Relaxed structures: KAlSTe

In KAlSTe, every K atom was replaced by Na or Cs. Each began in the structure of KAlSTe, and the atoms and the lattice relaxed within its symmetry.

KAlSTe (Pmm2), unstable to distortion according to a learned potential, relaxed in PBE (CP2K):
{"group": "Pmm2", "cell": {"a": 3.918, "b": 4.298, "c": 7.809}, "sites": [["Al", "1a", 0, 0, 0.9861], ["K", "1d", 0.5, 0.5, 0.5391], ["S", "1c", 0.5, 0, 0.8206], ["Te", "1b", 0, 0.5, 0.184]]}

NaAlSTe (Pmm2), relaxed in PBEsol (GPAW):
{"group": "Pmm2", "cell": {"a": 3.852, "b": 4.177, "c": 6.951}, "sites": [["Al", "1a", 0, 0, 0.9832], ["Na", "1d", 0.5, 0.5, 0.5441], ["S", "1c", 0.5, 0, 0.796], ["Te", "1b", 0, 0.5, 0.2066]]}

CsAlSTe (Pmm2), unstable to distortion according to a learned potential, relaxed in PBEsol (GPAW):
{"group": "Pmm2", "cell": {"a": 3.895, "b": 4.273, "c": 8.376}, "sites": [["Al", "1a", 0, 0, 0.9884], ["Cs", "1d", 0.5, 0.5, 0.535], ["S", "1c", 0.5, 0, 0.8356], ["Te", "1b", 0, 0.5, 0.1708]]}

CsAlSTe (Pmm2), unstable to distortion according to a learned potential, relaxed in PBE (CP2K):
{"group": "Pmm2", "cell": {"a": 3.95, "b": 4.363, "c": 8.466}, "sites": [["Al", "1a", 0, 0, 0.9879], ["Cs", "1d", 0.5, 0.5, 0.5366], ["S", "1c", 0.5, 0, 0.8369], ["Te", "1b", 0, 0.5, 0.1685]]}
